Relaxed structures: R-3m B(11-20) on F-43m GaAs(110)

2 cells of B(11-20) on 3 of GaAs(110), with [2-201] along [1-1-2]; the film is strained by −0.1% and −4.2% in the plane and +0.2% along its normal. The learned potential PET-MAD placed the film on the substrate, for up to three pairs of terminations. DFT then relaxed up to 6 Å on each side of the interface, with the rest of the substrate held and the rest of the film rigid, and the same atoms of each slab alone.

The interface (As36B168Ga36), relaxed in r2SCAN+rVV10:
240
Lattice="3.9949 5.6497 0 -7.9899 5.6497 0 0 0 56" pbc="T T F"
As -0.008 1.229 7.543
As -4.003 6.878 7.543
As -0.008 6.878 7.543
Ga -2.005 2.421 8.213
Ga -6 8.071 8.213
Ga -2.005 8.071 8.213
Ga -0.001 0.015 9.697
Ga -3.996 5.665 9.697
Ga -0.001 5.665 9.697
As -5.995 4.246 9.797
As -2 4.246 9.797
As 1.995 4.246 9.797
As -0.001 1.387 11.763
Ga -1.998 2.811 11.794
As -3.996 7.037 11.763
As -0.001 7.037 11.763
Ga -5.993 8.46 11.794
Ga -1.998 8.46 11.794
Ga 0 0 13.776
As -5.992 4.237 13.776
As -1.998 4.237 13.776
As 1.998 4.237 13.776
Ga -3.995 5.65 13.776
Ga 0 5.65 13.776
As 0 1.412 15.774
Ga -1.998 2.825 15.774
Ga 1.998 2.825 15.774
As -3.995 7.062 15.774
As 0 7.062 15.774
Ga -1.998 8.475 15.774
Ga 0 0 17.771
As -5.992 4.237 17.771
As -1.998 4.237 17.771
As 1.998 4.237 17.771
Ga -3.995 5.65 17.771
Ga 0 5.65 17.771
As 0 1.412 19.768
Ga -1.998 2.825 19.768
Ga 1.998 2.825 19.768
As -3.995 7.062 19.768
As 0 7.062 19.768
Ga -1.998 8.475 19.768
Ga 0 0 21.766
As -5.992 4.237 21.766
As -1.998 4.237 21.766
As 1.998 4.237 21.766
Ga -3.995 5.65 21.766
Ga 0 5.65 21.766
As 0 1.412 23.763
Ga -1.998 2.825 23.763
Ga 1.998 2.825 23.763
As -3.995 7.062 23.763
As 0 7.062 23.763
Ga -1.998 8.475 23.763
As -6.01 4.315 25.715
Ga -3.924 5.587 25.679
Ga 0.007 5.613 25.685
As -1.935 4.18 25.808
As 1.974 4.166 25.843
Ga 3.942 5.649 25.791
As -0.006 7.359 27.375
As -3.884 7.042 27.578
Ga -6.017 8.164 27.73
Ga -2.046 8.709 27.797
Ga -1.835 2.778 27.874
As -0.045 1.13 27.98
Ga -0.413 6.146 29.3
Ga -3.619 5.841 29.666
As -1.863 4.202 29.895
As -5.713 4.329 29.929
As -5.811 8.704 30.135
Ga 3.84 5.659 30.494
B 0.418 6.065 31.093
B -3.249 7.263 31.094
B 1.052 4.363 31.223
B -3.931 8.959 31.175
B -2.251 8.699 31.522
B -0.599 4.632 31.602
B 1.98 5.81 31.726
B -4.808 7.624 31.741
B -0.716 6.239 32.416
B -2.123 7.127 32.4
B -3.768 6.339 32.581
B 0.923 7.055 32.552
B -3.172 9.882 32.623
B 0.283 3.504 32.658
B 1.893 4.324 32.694
B -4.753 9.095 32.709
B -0.752 4.766 33.344
B -2.102 8.631 33.292
B 1.867 5.834 33.439
B -4.737 7.577 33.444
B 0.272 1.952 33.505
B -3.117 2.967 33.455
B -3.736 4.777 33.463
B -7.138 5.815 33.5
B 0.235 6.137 33.942
B -3.093 7.272 33.944
B 0.837 4.497 34.039
B -3.699 8.91 34.035
B -0.718 0.587 34.133
B -4.718 3.402 34.061
B -2.14 4.351 34.081
B -6.152 7.169 34.135
B -0.73 2.049 34.998
B 0.873 2.712 35.013
B -2.141 2.882 34.97
B -4.717 4.865 34.967
B -3.112 5.538 34.975
B -6.126 5.702 34.987
B 0.245 7.859 34.968
B -3.736 10.691 35.005
B -4.742 3.384 35.827
B -2.122 4.365 35.835
B -0.738 0.563 35.861
B -6.123 7.184 35.863
B 0.868 4.453 35.987
B 0.256 6.13 35.988
B -3.12 7.27 35.987
B -3.731 8.945 35.986
B 0.262 1.894 36.443
B -3.124 3.03 36.44
B -3.733 4.719 36.443
B -7.119 5.855 36.44
B -0.742 4.794 36.584
B 1.87 5.777 36.584
B -4.737 7.618 36.584
B -2.125 8.601 36.584
B 0.255 3.625 37.444
B 1.869 4.294 37.446
B -0.734 6.276 37.445
B -3.74 6.45 37.444
B 0.878 6.949 37.444
B -2.125 7.119 37.446
B -4.729 9.101 37.445
B -3.117 9.774 37.444
B -0.742 4.793 38.309
B 1.87 5.776 38.307
B -4.737 7.618 38.309
B -2.125 8.601 38.307
B 0.259 1.893 38.448
B -3.124 3.029 38.449
B -3.736 4.717 38.448
B -7.119 5.854 38.449
B 0.871 4.443 38.894
B 0.262 6.131 38.897
B -3.124 7.268 38.894
B -3.733 8.956 38.897
B -0.742 0.556 39.037
B -4.737 3.381 39.037
B -2.125 4.364 39.038
B -6.12 7.189 39.038
B -0.734 2.038 39.898
B 0.878 2.711 39.898
B -2.125 2.882 39.899
B -4.729 4.863 39.898
B -3.117 5.536 39.898
B -6.12 5.707 39.899
B 0.255 7.863 39.898
B -3.74 10.688 39.898
B -0.742 0.556 40.762
B -4.737 3.381 40.762
B -2.125 4.363 40.76
B -6.12 7.188 40.76
B 0.871 4.441 40.902
B 0.259 6.13 40.901
B -3.124 7.266 40.902
B -3.736 8.955 40.901
B -3.124 3.03 41.347
B -7.119 5.855 41.347
B 0.262 1.894 41.35
B -3.733 4.719 41.35
B -0.742 4.794 41.491
B 1.87 5.777 41.492
B -4.737 7.618 41.491
B -2.125 8.601 41.492
B 0.255 3.625 42.352
B 1.869 4.294 42.353
B -0.734 6.276 42.352
B -3.74 6.45 42.352
B 0.878 6.949 42.351
B -2.125 7.119 42.353
B -4.729 9.101 42.352
B -3.117 9.774 42.351
B -0.742 4.793 43.216
B 1.87 5.776 43.214
B -4.737 7.618 43.216
B -2.125 8.601 43.214
B 0.259 1.893 43.355
B -3.124 3.029 43.356
B -3.736 4.717 43.355
B -7.119 5.854 43.356
B 0.871 4.443 43.801
B 0.262 6.131 43.804
B -3.124 7.268 43.801
B -3.733 8.956 43.804
B -0.743 0.565 43.936
B -4.738 3.39 43.936
B -2.124 4.354 43.935
B -6.119 7.179 43.935
B -0.724 2.047 44.794
B 0.88 2.703 44.793
B -2.139 2.871 44.794
B -4.719 4.872 44.794
B -3.115 5.528 44.793
B -6.133 5.696 44.794
B 0.251 7.87 44.795
B -3.744 10.695 44.795
B -0.703 0.586 45.671
B -4.698 3.41 45.671
B -2.163 4.334 45.667
B -6.158 7.159 45.667
B 0.875 4.448 45.761
B 0.255 6.128 45.762
B -3.12 7.273 45.761
B -3.74 8.952 45.762
B 0.258 1.948 46.3
B -3.122 2.972 46.301
B -3.736 4.773 46.3
B -0.742 4.762 46.318
B -7.116 5.796 46.301
B 1.868 5.811 46.32
B -4.737 7.586 46.318
B -2.127 8.636 46.32
B 0.26 3.474 47.164
B 1.881 4.283 47.189
B -3.735 6.298 47.164
B -0.754 6.288 47.19
B -2.114 7.108 47.189
B 0.869 7.098 47.171
B -4.749 9.113 47.19
B -3.126 9.923 47.171
B -0.617 4.778 47.991
B 1.745 5.791 47.996
B -4.612 7.603 47.991
B -2.25 8.616 47.996
B 0.87 4.512 48.54
B 0.255 6.058 48.537
B -3.125 7.337 48.54
B -3.74 8.883 48.537

The strained slab of R-3m B(11-20) alone (B168), relaxed in r2SCAN+rVV10:
168
Lattice="3.9949 5.6497 0 -7.9899 5.6497 0 0 0 30.72" pbc="T T F"
B 0.875 4.507 6.668
B 0.266 6.031 6.668
B -3.12 7.332 6.668
B -3.729 8.856 6.668
B -0.599 4.761 7.213
B 1.74 5.776 7.214
B -4.594 7.586 7.213
B -2.255 8.601 7.214
B 1.887 4.261 8.024
B -0.747 6.276 8.024
B -2.107 7.086 8.024
B -4.742 9.101 8.024
B 0.253 3.462 8.062
B -3.742 6.286 8.062
B 0.887 7.076 8.062
B -3.108 9.901 8.062
B -0.743 4.751 8.867
B 1.883 5.787 8.868
B -4.738 7.575 8.867
B -2.112 8.612 8.868
B 0.263 1.92 8.95
B -3.118 2.968 8.95
B -3.732 4.745 8.95
B -7.113 5.793 8.95
B 0.87 4.433 9.465
B 0.271 6.104 9.465
B -3.125 7.258 9.465
B -3.724 8.929 9.465
B -0.711 0.553 9.575
B -4.706 3.378 9.575
B -2.144 4.334 9.574
B -6.139 7.159 9.574
B -0.729 2.029 10.448
B -2.127 2.859 10.447
B -4.723 4.854 10.448
B -6.122 5.684 10.447
B 0.875 2.679 10.451
B -3.12 5.504 10.451
B 0.265 7.858 10.451
B -3.73 10.683 10.451
B -0.739 0.541 11.317
B -4.734 3.366 11.317
B -2.116 4.346 11.316
B -6.111 7.171 11.316
B 0.872 4.438 11.459
B 0.267 6.098 11.459
B -3.122 7.262 11.459
B -3.728 8.923 11.459
B 0.267 1.876 11.905
B -3.12 3.013 11.902
B -3.728 4.701 11.905
B -7.114 5.838 11.902
B -0.737 4.776 12.045
B 1.874 5.759 12.046
B -4.732 7.601 12.045
B -2.121 8.584 12.046
B 0.26 3.608 12.906
B 1.874 4.277 12.907
B -0.729 6.258 12.906
B -3.735 6.433 12.906
B 0.883 6.931 12.906
B -2.121 7.102 12.907
B -4.724 9.083 12.906
B -3.112 9.756 12.906
B -0.737 4.776 13.77
B 1.875 5.758 13.768
B -4.732 7.601 13.77
B -2.12 8.583 13.768
B 0.264 1.875 13.909
B -3.119 3.011 13.91
B -3.731 4.7 13.909
B -7.114 5.836 13.91
B 0.875 4.425 14.355
B 0.267 6.114 14.358
B -3.12 7.25 14.355
B -3.728 8.938 14.358
B -0.737 0.539 14.499
B -4.732 3.364 14.499
B -2.121 4.347 14.499
B -6.116 7.171 14.499
B -0.729 2.021 15.36
B 0.883 2.694 15.359
B -2.121 2.864 15.361
B -4.724 4.846 15.36
B -3.112 5.519 15.359
B -6.116 5.689 15.361
B 0.26 7.845 15.36
B -3.735 10.67 15.36
B -0.737 0.538 16.224
B -4.732 3.363 16.224
B -2.12 4.346 16.222
B -6.115 7.171 16.222
B 0.876 4.424 16.364
B 0.264 6.112 16.363
B -3.119 7.249 16.364
B -3.731 8.937 16.363
B 0.267 1.876 16.812
B -3.12 3.013 16.809
B -3.728 4.701 16.812
B -7.114 5.838 16.809
B -0.737 4.776 16.953
B 1.874 5.759 16.953
B -4.732 7.601 16.953
B -2.121 8.584 16.953
B 0.26 3.608 17.813
B 1.874 4.277 17.815
B -0.729 6.258 17.814
B -3.735 6.433 17.813
B 0.883 6.931 17.813
B -2.121 7.102 17.815
B -4.724 9.083 17.814
B -3.112 9.756 17.813
B -0.737 4.776 18.677
B 1.875 5.758 18.675
B -4.732 7.601 18.677
B -2.12 8.583 18.675
B 0.264 1.875 18.817
B -3.119 3.011 18.817
B -3.731 4.7 18.817
B -7.114 5.836 18.817
B 0.875 4.425 19.263
B 0.267 6.114 19.266
B -3.12 7.25 19.263
B -3.728 8.938 19.266
B -0.738 0.547 19.398
B -4.733 3.372 19.398
B -2.12 4.337 19.396
B -6.115 7.162 19.396
B -0.719 2.029 20.256
B 0.885 2.685 20.255
B -2.134 2.854 20.256
B -4.714 4.854 20.256
B -3.11 5.51 20.255
B -6.129 5.678 20.256
B 0.255 7.852 20.256
B -3.74 10.677 20.256
B -0.698 0.568 21.132
B -4.693 3.393 21.132
B -2.159 4.317 21.129
B -6.154 7.142 21.129
B 0.879 4.43 21.222
B 0.26 6.11 21.223
B -3.115 7.255 21.222
B -3.735 8.935 21.223
B 0.263 1.93 21.762
B -3.117 2.954 21.763
B -0.737 4.744 21.78
B -3.732 4.755 21.762
B -7.112 5.779 21.763
B 1.873 5.793 21.781
B -4.732 7.569 21.78
B -2.122 8.618 21.781
B 0.265 3.456 22.626
B -3.73 6.281 22.626
B 0.874 7.08 22.633
B -3.121 9.905 22.633
B 1.885 4.265 22.651
B -0.75 6.271 22.652
B -2.11 7.09 22.651
B -4.744 9.096 22.652
B -0.612 4.761 23.453
B 1.75 5.774 23.457
B -4.607 7.585 23.453
B -2.245 8.598 23.457
B 0.875 4.494 24.002
B 0.26 6.04 23.998
B -3.12 7.319 24.002
B -3.735 8.865 23.998
